Relaxed structures from a DFT study of a free-standing (010) film of 4 cation layers cut from monoclinic (P21/c) ZrO2; bare

They can include metastable forms, forms that only their symmetry keeps from distorting, and reference structures, such as a clean host or a free molecule. Many lattices were held, and may come from another functional. Learned potentials proposed many of the starting structures, and made any amorphous part.

A film (16 O and 8 Zr atoms), relaxed in r2SCAN+rVV10:
24
Lattice="5.1297 0 0 0.84 5.2242 0 0 0 23.7" pbc="T T F"
O 2.573 0.08 7.011
O 5.558 2.692 7.011
Zr 1.503 1.389 8.054
Zr 4.488 4.001 8.054
O 5.141 0.082 8.836
O 2.997 2.694 8.836
O 2.603 0.102 9.65
O 0.458 2.714 9.65
Zr 4.048 1.383 10.471
Zr 1.903 3.995 10.471
O 0.432 0.454 11.453
O 3.417 3.066 11.453
O 2.997 0.454 12.247
O 0.852 3.066 12.247
Zr 1.484 1.383 13.229
Zr 4.468 3.995 13.229
O 0.038 0.101 14.051
O 3.023 2.713 14.051
O 2.577 0.081 14.864
O 5.561 2.693 14.864
Zr 4.068 1.388 15.646
Zr 1.923 4 15.646
O 5.138 0.079 16.689
O 2.993 2.692 16.689
